Relaxed structures from a DFT study of Cr on Ni's site at the 1/2⟨110⟩ edge dislocation in Ni (Fm-3m)

They can include metastable forms and reference structures, such as a clean host or a free molecule. Learned potentials proposed many of the starting structures, and made any amorphous part.

The defect in the dipole's cell (CrNi743, net moment 473.3 μB), relaxed in RPBE with the first 504 atoms held:
744
Lattice="39.1815 0 0 0.065 24.6281 2.177 0 0 8.7077" pbc="T T T"
Ni 5.108 1.244 0.644
Ni 7.734 1.296 0.631
Ni 10.379 1.299 0.629
Ni 13.014 1.258 0.639
Ni 28.683 6.847 0.636
Ni 23.668 6.92 0.636
Ni 26.174 6.865 0.636
Ni 31.193 6.863 0.636
Ni 33.701 6.915 0.635
Ni 21.172 7.009 0.636
Ni 36.202 7.001 0.634
Ni 18.698 7.128 0.649
Ni 38.684 7.111 0.64
Ni 31.269 0.728 0.726
Ni 33.866 0.796 0.716
Ni 36.464 0.9 0.699
Ni 18.248 1.038 0.679
Ni 39.068 1.021 0.682
Ni 2.495 1.144 0.663
Ni 15.633 1.165 0.658
Ni 1.95 7.242 0.672
Ni 16.267 7.271 0.694
Ni 4.35 7.377 0.751
Ni 13.881 7.39 0.792
Ni 6.726 7.414 0.866
Ni 9.112 7.386 0.933
Ni 11.504 7.396 0.901
Ni 17.029 3.124 1.344
Ni 3.725 3.226 1.322
Ni 14.4 3.247 1.309
Ni 6.372 3.305 1.284
Ni 9.052 3.316 1.261
Ni 11.738 3.307 1.273
Ni 24.807 2.797 1.403
Ni 27.382 2.752 1.409
Ni 29.956 2.751 1.409
Ni 32.53 2.794 1.404
Ni 22.227 2.881 1.39
Ni 35.106 2.874 1.392
Ni 19.637 2.994 1.37
Ni 37.691 2.981 1.375
Ni 1.107 3.103 1.352
Ni 29.931 8.911 1.356
Ni 32.411 8.943 1.363
Ni 34.887 9.013 1.372
Ni 37.35 9.117 1.386
Ni 0.614 9.246 1.412
Ni 17.6 9.268 1.424
Ni 34.765 15.207 1.408
Ni 3.046 9.382 1.454
Ni 15.171 9.404 1.471
Ni 5.475 9.473 1.51
Ni 12.743 9.474 1.529
Ni 37.196 15.342 1.452
Ni 0.458 15.472 1.48
Ni 2.919 15.581 1.495
Ni 5.393 15.655 1.505
Ni 7.874 15.692 1.512
Ni 10.355 15.694 1.513
Ni 12.835 15.663 1.506
Ni 7.901 9.487 1.557
Ni 10.321 9.48 1.565
Ni 7.706 5.32 1.839
Ni 10.4 5.315 1.826
Ni 4.979 5.29 1.928
Ni 13.115 5.297 1.888
Ni 18.449 5.08 2.047
Ni 2.304 5.186 2.016
Ni 15.824 5.208 1.991
Ni 26.131 4.813 2.101
Ni 28.675 4.793 2.104
Ni 31.219 4.811 2.102
Ni 23.583 4.872 2.093
Ni 33.765 4.868 2.095
Ni 21.026 4.964 2.076
Ni 36.318 4.956 2.081
Ni 38.884 5.065 2.058
Ni 33.618 11.035 2.101
Ni 36.073 11.129 2.122
Ni 38.519 11.255 2.146
Ni 6.521 23.87 2.143
Ni 9.123 23.899 2.14
Ni 11.729 23.88 2.143
Ni 1.777 11.389 2.175
Ni 4.22 11.498 2.208
Ni 13.998 11.509 2.219
Ni 6.668 11.551 2.242
Ni 35.863 17.345 2.189
Ni 38.304 17.478 2.225
Ni 1.602 17.592 2.234
Ni 4.101 17.68 2.233
Ni 6.608 17.737 2.232
Ni 11.627 17.743 2.233
Ni 9.118 17.758 2.233
Ni 32.679 23.351 2.227
Ni 35.293 23.446 2.207
Ni 37.903 23.568 2.189
Ni 1.325 23.69 2.171
Ni 3.924 23.797 2.155
Ni 14.329 23.814 2.152
Ni 9.111 11.559 2.261
Ni 11.552 11.55 2.251
Ni 1.19 1.083 2.85
Ni 16.941 1.103 2.846
Ni 3.801 1.199 2.83
Ni 14.324 1.217 2.825
Ni 6.419 1.277 2.813
Ni 9.055 1.302 2.806
Ni 11.7 1.285 2.81
Ni 29.938 6.85 2.813
Ni 24.92 6.888 2.813
Ni 27.428 6.852 2.813
Ni 32.447 6.885 2.813
Ni 22.418 6.961 2.812
Ni 34.953 6.954 2.812
Ni 19.931 7.065 2.817
Ni 37.446 7.053 2.812
Ni 0.732 7.174 2.829
Ni 17.476 7.196 2.843
Ni 34.812 13.142 2.85
Ni 29.968 0.711 2.905
Ni 32.568 0.757 2.899
Ni 35.164 0.845 2.885
Ni 37.765 0.959 2.868
Ni 3.156 7.313 2.882
Ni 15.07 7.342 2.914
Ni 37.253 13.266 2.881
Ni 0.512 13.399 2.909
Ni 2.961 13.516 2.931
Ni 5.305 19.762 2.947
Ni 7.85 19.805 2.942
Ni 10.393 19.809 2.942
Ni 12.938 19.773 2.947
Ni 5.539 7.412 2.986
Ni 12.693 7.405 3.028
Ni 5.42 13.593 2.951
Ni 7.882 13.627 2.967
Ni 10.342 13.628 2.97
Ni 12.802 13.6 2.956
Ni 36.792 19.465 3.01
Ni 0.195 19.583 2.977
Ni 2.755 19.685 2.958
Ni 7.917 7.398 3.088
Ni 10.31 7.385 3.107
Ni 34.149 19.347 3.078
Ni 7.709 3.316 3.446
Ni 10.396 3.313 3.439
Ni 38.988 3.041 3.541
Ni 18.335 3.058 3.535
Ni 2.413 3.166 3.515
Ni 15.718 3.189 3.505
Ni 5.044 3.275 3.48
Ni 13.074 3.287 3.467
Ni 31.171 8.923 3.536
Ni 33.65 8.973 3.544
Ni 28.669 2.746 3.586
Ni 23.518 2.835 3.574
Ni 26.095 2.769 3.584
Ni 31.243 2.767 3.585
Ni 33.817 2.83 3.576
Ni 20.934 2.935 3.558
Ni 36.397 2.925 3.561
Ni 36.121 9.061 3.555
Ni 38.576 9.179 3.574
Ni 1.832 9.315 3.608
Ni 16.385 9.34 3.623
Ni 35.98 15.273 3.609
Ni 38.416 15.409 3.645
Ni 3.975 21.765 3.647
Ni 6.55 21.832 3.638
Ni 11.697 21.841 3.638
Ni 14.274 21.78 3.647
Ni 9.123 21.859 3.636
Ni 4.26 9.437 3.658
Ni 13.957 9.45 3.677
Ni 6.689 9.487 3.714
Ni 9.111 9.482 3.743
Ni 11.531 9.481 3.729
Ni 1.686 15.53 3.666
Ni 4.155 15.623 3.677
Ni 6.633 15.678 3.686
Ni 9.115 15.697 3.69
Ni 11.595 15.683 3.687
Ni 35.373 21.423 3.711
Ni 37.983 21.548 3.684
Ni 1.394 21.666 3.663
Ni 9.055 5.318 4.001
Ni 11.751 5.312 4.023
Ni 6.346 5.315 4.052
Ni 14.48 5.262 4.12
Ni 19.742 5.019 4.241
Ni 37.598 5.008 4.248
Ni 0.997 5.125 4.218
Ni 17.145 5.144 4.201
Ni 3.63 5.245 4.156
Ni 24.858 4.838 4.275
Ni 27.404 4.798 4.28
Ni 29.947 4.797 4.28
Ni 32.491 4.835 4.277
Ni 22.306 4.915 4.263
Ni 35.04 4.909 4.266
Ni 32.387 11.005 4.269
Ni 34.847 11.077 4.288
Ni 37.297 11.19 4.31
Ni 0.557 11.322 4.337
Ni 34.66 17.274 4.329
Ni 2.625 23.747 4.339
Ni 5.222 23.839 4.325
Ni 15.63 23.765 4.337
Ni 7.821 23.89 4.318
Ni 10.426 23.895 4.318
Ni 13.029 23.852 4.323
Ni 2.998 11.449 4.368
Ni 5.444 11.532 4.402
Ni 12.774 11.536 4.413
Ni 15.22 11.467 4.377
Ni 7.89 11.559 4.431
Ni 10.331 11.557 4.436
Ni 37.078 17.414 4.389
Ni 0.359 17.538 4.409
Ni 2.849 17.64 4.411
Ni 5.354 17.713 4.409
Ni 12.881 17.723 4.41
Ni 7.863 17.752 4.409
Ni 10.373 17.755 4.41
Ni 33.986 23.393 4.394
Ni 36.598 23.506 4.375
Ni 39.206 23.63 4.357
Ni 18.248 1.038 5.032
Ni 39.068 1.021 5.036
Ni 2.495 1.144 5.017
Ni 5.109 1.244 4.998
Ni 15.633 1.165 5.012
Ni 7.734 1.296 4.985
Ni 10.379 1.299 4.983
Ni 13.014 1.258 4.993
Ni 28.683 6.847 4.99
Ni 23.668 6.92 4.989
Ni 26.174 6.865 4.99
Ni 31.193 6.863 4.99
Ni 33.701 6.915 4.989
Ni 21.172 7.009 4.99
Ni 36.202 7.001 4.988
Ni 18.698 7.128 5.003
Ni 38.684 7.111 4.994
Ni 1.95 7.242 5.026
Ni 16.267 7.271 5.048
Ni 33.589 13.097 5.01
Ni 36.033 13.2 5.043
Ni 31.269 0.728 5.08
Ni 33.866 0.796 5.069
Ni 36.464 0.9 5.053
Ni 4.35 7.376 5.105
Ni 13.881 7.39 5.146
Ni 38.473 13.333 5.073
Ni 1.735 13.461 5.097
Ni 4.189 13.56 5.118
Ni 6.651 13.615 5.137
Ni 9.112 13.63 5.148
Ni 11.572 13.618 5.142
Ni 14.032 13.571 5.123
Ni 1.477 19.636 5.143
Ni 4.031 19.727 5.128
Ni 6.578 19.788 5.12
Ni 9.122 19.812 5.119
Ni 11.665 19.796 5.121
Ni 6.726 7.414 5.22
Ni 35.48 19.403 5.214
Ni 38.089 19.525 5.168
Ni 9.112 7.386 5.287
Ni 11.504 7.395 5.255
Ni 6.372 3.305 5.638
Ni 9.051 3.316 5.615
Ni 11.738 3.307 5.626
Ni 22.227 2.881 5.744
Ni 35.106 2.874 5.746
Ni 19.637 2.994 5.724
Ni 37.691 2.981 5.728
Ni 1.107 3.103 5.706
Ni 17.029 3.124 5.698
Ni 3.725 3.226 5.675
Ni 14.4 3.247 5.663
Ni 29.931 8.911 5.71
Ni 32.411 8.943 5.716
Ni 34.887 9.013 5.726
Ni 37.35 9.117 5.739
Ni 24.807 2.797 5.757
Ni 27.382 2.752 5.762
Ni 29.956 2.751 5.763
Ni 32.53 2.794 5.758
Ni 0.614 9.246 5.765
Ni 17.6 9.268 5.778
Ni 3.046 9.382 5.808
Ni 15.171 9.404 5.825
Ni 34.765 15.207 5.761
Ni 37.196 15.342 5.806
Ni 0.458 15.472 5.834
Ni 2.919 15.581 5.849
Ni 0.1 21.609 5.85
Ni 2.686 21.719 5.832
Ni 5.263 21.803 5.819
Ni 12.985 21.815 5.818
Ni 7.837 21.851 5.813
Ni 10.41 21.855 5.814
Ni 5.475 9.473 5.864
Ni 7.901 9.487 5.911
Ni 10.321 9.48 5.919
Ni 12.743 9.474 5.883
Ni 5.393 15.655 5.858
Ni 7.874 15.692 5.866
Ni 10.355 15.694 5.867
Ni 12.835 15.663 5.86
Ni 34.06 21.365 5.905
Ni 36.681 21.485 5.874
Ni 7.706 5.32 6.193
Ni 10.4 5.315 6.18
Ni 13.115 5.297 6.241
Ni 15.824 5.208 6.345
Ni 4.98 5.29 6.282
Ni 23.583 4.872 6.447
Ni 33.765 4.868 6.449
Ni 21.026 4.964 6.43
Ni 36.318 4.956 6.435
Ni 18.449 5.08 6.401
Ni 38.884 5.065 6.412
Ni 2.304 5.186 6.37
Ni 26.131 4.813 6.455
Ni 28.675 4.793 6.458
Ni 31.219 4.811 6.456
Ni 33.618 11.035 6.455
Ni 36.073 11.129 6.476
Ni 38.519 11.255 6.5
Ni 1.777 11.389 6.529
Ni 35.863 17.345 6.543
Ni 37.903 23.568 6.542
Ni 1.325 23.69 6.525
Ni 3.924 23.797 6.508
Ni 14.329 23.814 6.506
Ni 6.521 23.87 6.497
Ni 9.123 23.899 6.494
Ni 11.729 23.88 6.496
Ni 4.22 11.498 6.562
Ni 13.998 11.509 6.572
Ni 6.668 11.551 6.596
Ni 9.111 11.559 6.614
Ni 11.552 11.55 6.605
Ni 38.304 17.478 6.579
Ni 1.602 17.592 6.588
Ni 4.101 17.68 6.587
Ni 6.608 17.737 6.586
Ni 11.627 17.743 6.587
Ni 9.118 17.758 6.587
Ni 32.679 23.351 6.581
Ni 35.293 23.446 6.561
Ni 35.164 0.845 7.239
Ni 37.765 0.959 7.222
Ni 1.19 1.083 7.204
Ni 16.941 1.103 7.2
Ni 3.801 1.199 7.184
Ni 14.324 1.217 7.179
Ni 6.419 1.277 7.167
Ni 9.056 1.302 7.16
Ni 11.699 1.285 7.164
Ni 29.938 6.85 7.167
Ni 24.92 6.888 7.167
Ni 27.428 6.852 7.167
Ni 32.447 6.885 7.167
Ni 22.418 6.961 7.166
Ni 34.953 6.954 7.166
Ni 19.931 7.065 7.171
Ni 37.446 7.053 7.167
Ni 0.732 7.174 7.183
Ni 17.476 7.196 7.197
Ni 3.156 7.313 7.236
Ni 34.812 13.142 7.204
Ni 37.253 13.266 7.235
Ni 29.968 0.711 7.259
Ni 32.568 0.757 7.253
Ni 15.07 7.342 7.268
Ni 5.539 7.412 7.34
Ni 0.512 13.399 7.263
Ni 2.961 13.516 7.285
Ni 5.42 13.593 7.305
Ni 7.882 13.627 7.321
Ni 10.342 13.628 7.324
Ni 12.802 13.6 7.31
Ni 0.195 19.583 7.331
Ni 2.755 19.685 7.312
Ni 5.305 19.762 7.3
Ni 7.85 19.805 7.296
Ni 10.393 19.809 7.296
Ni 12.938 19.773 7.301
Ni 7.917 7.398 7.442
Ni 12.694 7.405 7.382
Ni 34.149 19.347 7.432
Ni 36.792 19.465 7.364
Ni 10.31 7.385 7.461
Ni 5.044 3.275 7.834
Ni 7.709 3.316 7.8
Ni 10.396 3.314 7.793
Ni 13.074 3.287 7.821
Ni 28.669 2.746 7.94
Ni 23.518 2.835 7.928
Ni 26.095 2.769 7.938
Ni 31.243 2.767 7.939
Ni 33.817 2.83 7.93
Ni 20.934 2.935 7.912
Ni 36.397 2.925 7.915
Ni 38.988 3.041 7.895
Ni 18.335 3.058 7.889
Ni 2.413 3.167 7.869
Ni 15.718 3.19 7.859
Ni 31.171 8.923 7.89
Ni 33.65 8.973 7.898
Ni 36.121 9.061 7.909
Ni 38.576 9.179 7.928
Ni 1.832 9.315 7.962
Ni 16.385 9.34 7.977
Ni 4.26 9.437 8.012
Ni 13.957 9.45 8.031
Ni 35.98 15.273 7.963
Ni 38.416 15.409 7.999
Ni 1.686 15.53 8.02
Ni 4.155 15.623 8.031
Ni 6.633 15.678 8.04
Ni 9.115 15.697 8.045
Ni 11.595 15.683 8.042
Ni 37.984 21.548 8.038
Ni 1.394 21.666 8.017
Ni 3.975 21.765 8.001
Ni 6.55 21.832 7.992
Ni 11.697 21.841 7.992
Ni 14.274 21.78 8.001
Ni 9.123 21.859 7.99
Ni 6.689 9.487 8.068
Ni 9.111 9.482 8.098
Ni 11.531 9.481 8.083
Ni 35.373 21.423 8.065
Ni 6.346 5.315 8.406
Ni 9.054 5.318 8.355
Ni 11.751 5.312 8.377
Ni 3.63 5.245 8.51
Ni 14.48 5.262 8.474
Ni 24.858 4.838 8.629
Ni 27.404 4.798 8.634
Ni 29.947 4.797 8.635
Ni 32.491 4.835 8.631
Ni 22.306 4.915 8.617
Ni 35.04 4.909 8.62
Ni 19.742 5.019 8.595
Ni 37.598 5.008 8.602
Ni 0.997 5.125 8.572
Ni 17.145 5.144 8.556
Ni 32.387 11.005 8.623
Ni 34.847 11.077 8.642
Ni 37.297 11.19 8.664
Ni 0.557 11.322 8.691
Ni 2.998 11.449 8.722
Ni 15.22 11.467 8.731
Ni 34.66 17.274 8.683
Ni 37.078 17.414 8.743
Ni 33.986 23.393 8.749
Ni 36.598 23.506 8.729
Ni 39.206 23.63 8.711
Ni 2.625 23.747 8.694
Ni 5.222 23.839 8.679
Ni 15.63 23.765 8.691
Ni 7.821 23.89 8.672
Ni 10.426 23.895 8.672
Ni 13.029 23.852 8.677
Ni 5.444 11.532 8.757
Ni 12.774 11.536 8.767
Ni 7.89 11.559 8.785
Ni 10.331 11.557 8.79
Ni 0.359 17.538 8.763
Ni 2.85 17.64 8.765
Ni 5.354 17.713 8.763
Ni 12.881 17.723 8.764
Ni 7.863 17.752 8.763
Ni 10.373 17.755 8.764
Ni 33.589 13.097 9.364
Ni 36.033 13.2 9.397
Ni 38.473 13.333 9.427
Ni 1.735 13.461 9.452
Ni 4.189 13.56 9.472
Ni 6.651 13.615 9.491
Ni 9.112 13.63 9.502
Ni 11.572 13.618 9.496
Ni 14.032 13.571 9.477
Ni 38.089 19.525 9.522
Ni 1.477 19.636 9.497
Ni 4.031 19.727 9.482
Ni 6.578 19.788 9.475
Ni 9.121 19.812 9.473
Ni 11.665 19.796 9.475
Ni 35.48 19.403 9.569
Ni 36.681 21.485 10.228
Ni 0.1 21.609 10.204
Ni 2.686 21.719 10.186
Ni 5.263 21.803 10.173
Ni 12.985 21.815 10.173
Ni 7.837 21.851 10.168
Ni 10.41 21.855 10.168
Ni 34.06 21.365 10.259
Ni 26.06 0.732 0.726
Ni 28.665 0.706 0.728
Ni 23.459 0.802 0.715
Ni 20.857 0.911 0.698
Ni 25.07 15.135 1.349
Ni 24.97 8.947 1.364
Ni 27.449 8.912 1.357
Ni 22.498 9.021 1.375
Ni 20.04 9.13 1.393
Ni 32.336 15.126 1.351
Ni 22.64 15.226 1.405
Ni 20.208 15.352 1.45
Ni 17.767 15.488 1.479
Ni 15.307 15.594 1.495
Ni 28.711 17.22 1.934
Ni 26.31 17.207 1.979
Ni 31.096 17.194 1.988
Ni 23.775 11.041 2.103
Ni 26.235 10.989 2.084
Ni 28.695 10.974 2.075
Ni 31.156 10.986 2.083
Ni 21.322 11.141 2.126
Cr 23.933 17.227 2.093
Ni 33.468 17.216 2.102
Ni 18.88 11.273 2.152
Ni 16.441 11.41 2.183
Ni 21.546 17.357 2.185
Ni 19.098 17.492 2.224
Ni 16.627 17.608 2.233
Ni 14.133 17.693 2.233
Ni 27.405 23.31 2.239
Ni 30.05 23.307 2.239
Ni 24.773 23.357 2.228
Ni 22.154 23.455 2.208
Ni 19.539 23.582 2.188
Ni 16.931 23.709 2.169
Ni 27.478 13.049 2.788
Ni 29.919 13.046 2.789
Ni 25.034 13.072 2.815
Ni 32.365 13.067 2.815
Ni 27.362 0.713 2.905
Ni 24.759 0.761 2.898
Ni 22.159 0.853 2.884
Ni 19.554 0.973 2.865
Ni 22.589 13.151 2.85
Ni 20.15 13.279 2.883
Ni 17.709 13.417 2.911
Ni 15.26 13.531 2.935
Ni 20.637 19.479 3.016
Ni 18.05 19.6 2.98
Ni 15.488 19.702 2.959
Ni 23.304 19.352 3.097
Ni 26.016 19.299 3.187
Ni 28.72 19.288 3.223
Ni 31.425 19.288 3.183
Ni 26.209 8.925 3.536
Ni 28.69 8.908 3.532
Ni 23.733 8.979 3.546
Ni 26.282 15.126 3.5
Ni 28.702 15.123 3.478
Ni 31.122 15.117 3.502
Ni 21.267 9.072 3.56
Ni 18.818 9.197 3.583
Ni 23.856 15.165 3.555
Ni 33.55 15.156 3.557
Ni 21.426 15.282 3.607
Ni 18.991 15.424 3.643
Ni 16.54 15.546 3.665
Ni 14.072 15.634 3.678
Ni 32.738 21.32 3.747
Ni 22.06 21.437 3.714
Ni 19.452 21.563 3.686
Ni 16.856 21.684 3.663
Ni 24.709 21.33 3.752
Ni 27.382 21.293 3.782
Ni 30.069 21.288 3.78
Ni 27.511 17.217 4.122
Ni 29.902 17.212 4.126
Ni 25.127 17.201 4.21
Ni 32.281 17.189 4.221
Ni 25.004 11.01 4.27
Ni 27.465 10.979 4.254
Ni 29.925 10.977 4.254
Ni 22.547 11.085 4.291
Ni 20.1 11.204 4.315
Ni 17.66 11.343 4.344
Ni 22.746 17.281 4.323
Ni 20.331 17.427 4.384
Ni 17.872 17.554 4.407
Ni 15.383 17.655 4.411
Ni 26.086 23.327 4.412
Ni 28.728 23.303 4.417
Ni 31.367 23.322 4.411
Ni 23.461 23.4 4.395
Ni 20.844 23.52 4.376
Ni 18.233 23.647 4.356
Ni 28.698 13.046 4.961
Ni 23.811 13.098 5.014
Ni 26.256 13.057 4.976
Ni 31.141 13.051 4.976
Ni 21.369 13.211 5.044
Ni 26.06 0.731 5.079
Ni 28.665 0.706 5.082
Ni 23.459 0.803 5.069
Ni 20.857 0.91 5.052
Ni 18.93 13.349 5.074
Ni 16.486 13.479 5.1
Ni 14.212 19.742 5.129
Ni 16.767 19.653 5.145
Ni 21.955 19.413 5.224
Ni 19.34 19.54 5.173
Ni 24.66 19.316 5.325
Ni 32.792 19.307 5.309
Ni 27.373 19.289 5.392
Ni 30.068 19.285 5.389
Ni 24.97 8.947 5.718
Ni 27.449 8.913 5.71
Ni 22.498 9.02 5.729
Ni 20.04 9.131 5.747
Ni 25.067 15.134 5.704
Ni 27.492 15.124 5.66
Ni 29.911 15.119 5.661
Ni 32.336 15.127 5.705
Ni 22.64 15.216 5.76
Ni 20.21 15.354 5.804
Ni 17.768 15.489 5.833
Ni 15.308 15.595 5.849
Ni 15.564 21.736 5.831
Ni 26.042 21.303 5.947
Ni 31.408 21.295 5.943
Ni 23.382 21.371 5.907
Ni 20.758 21.496 5.877
Ni 18.152 21.625 5.851
Ni 28.725 21.289 5.962
Ni 26.32 17.204 6.337
Ni 28.705 17.221 6.288
Ni 31.093 17.194 6.342
Ni 26.234 10.99 6.438
Ni 28.695 10.974 6.428
Ni 31.156 10.986 6.437
Ni 23.937 17.226 6.446
Ni 23.775 11.039 6.459
Ni 21.322 11.14 6.479
Ni 18.879 11.272 6.505
Ni 16.441 11.409 6.537
Ni 33.468 17.216 6.456
Ni 21.538 17.351 6.536
Ni 19.539 23.582 6.543
Ni 16.931 23.709 6.523
Ni 19.107 17.493 6.577
Ni 16.631 17.608 6.587
Ni 14.133 17.693 6.587
Ni 27.405 23.309 6.593
Ni 30.05 23.306 6.592
Ni 24.771 23.358 6.58
Ni 22.154 23.455 6.562
Ni 27.479 13.048 7.142
Ni 29.919 13.046 7.142
Ni 22.159 0.853 7.238
Ni 19.553 0.973 7.219
Ni 25.034 13.074 7.17
Ni 32.365 13.067 7.169
Ni 22.589 13.151 7.205
Ni 20.149 13.278 7.237
Ni 27.362 0.713 7.258
Ni 24.759 0.761 7.252
Ni 17.709 13.416 7.265
Ni 15.26 13.531 7.288
Ni 18.051 19.599 7.334
Ni 15.488 19.701 7.312
Ni 23.295 19.357 7.443
Ni 20.644 19.475 7.372
Ni 26.02 19.295 7.545
Ni 31.425 19.288 7.536
Ni 28.721 19.288 7.576
Ni 28.702 15.123 7.832
Ni 26.209 8.925 7.89
Ni 28.69 8.908 7.886
Ni 23.733 8.979 7.9
Ni 21.267 9.071 7.913
Ni 18.818 9.197 7.937
Ni 26.282 15.123 7.853
Ni 31.122 15.117 7.856
Ni 23.853 15.165 7.908
Ni 33.551 15.156 7.911
Ni 21.424 15.279 7.96
Ni 18.99 15.423 7.997
Ni 16.539 15.546 8.019
Ni 14.072 15.634 8.032
Ni 19.453 21.562 8.04
Ni 16.857 21.683 8.017
Ni 24.707 21.332 8.099
Ni 27.381 21.293 8.136
Ni 30.069 21.288 8.133
Ni 32.738 21.32 8.101
Ni 22.069 21.431 8.069
Ni 27.508 17.216 8.478
Ni 29.901 17.211 8.48
Ni 25.004 11.01 8.624
Ni 27.466 10.976 8.607
Ni 29.926 10.976 8.608
Ni 22.547 11.086 8.646
Ni 25.126 17.199 8.564
Ni 32.281 17.189 8.574
Ni 20.098 11.2 8.668
Ni 17.66 11.343 8.698
Ni 22.742 17.281 8.675
Ni 20.328 17.423 8.74
Ni 23.462 23.4 8.75
Ni 20.846 23.517 8.729
Ni 18.234 23.647 8.709
Ni 17.872 17.553 8.761
Ni 15.383 17.654 8.764
Ni 26.085 23.326 8.765
Ni 28.728 23.303 8.771
Ni 31.367 23.322 8.765
Ni 26.26 13.049 9.328
Ni 28.699 13.045 9.315
Ni 31.141 13.051 9.33
Ni 23.811 13.105 9.364
Ni 21.366 13.204 9.396
Ni 18.93 13.348 9.428
Ni 16.486 13.478 9.454
Ni 19.342 19.539 9.526
Ni 14.212 19.741 9.482
Ni 16.768 19.653 9.499
Ni 21.962 19.416 9.579
Ni 24.662 19.311 9.677
Ni 27.382 19.291 9.747
Ni 30.069 19.285 9.743
Ni 32.792 19.306 9.663
Ni 27.494 15.121 10.014
Ni 29.912 15.119 10.015
Ni 20.758 21.497 10.23
Ni 18.153 21.625 10.204
Ni 15.564 21.736 10.185
Ni 26.042 21.304 10.3
Ni 28.727 21.29 10.316
Ni 31.408 21.296 10.296
Ni 23.387 21.374 10.264
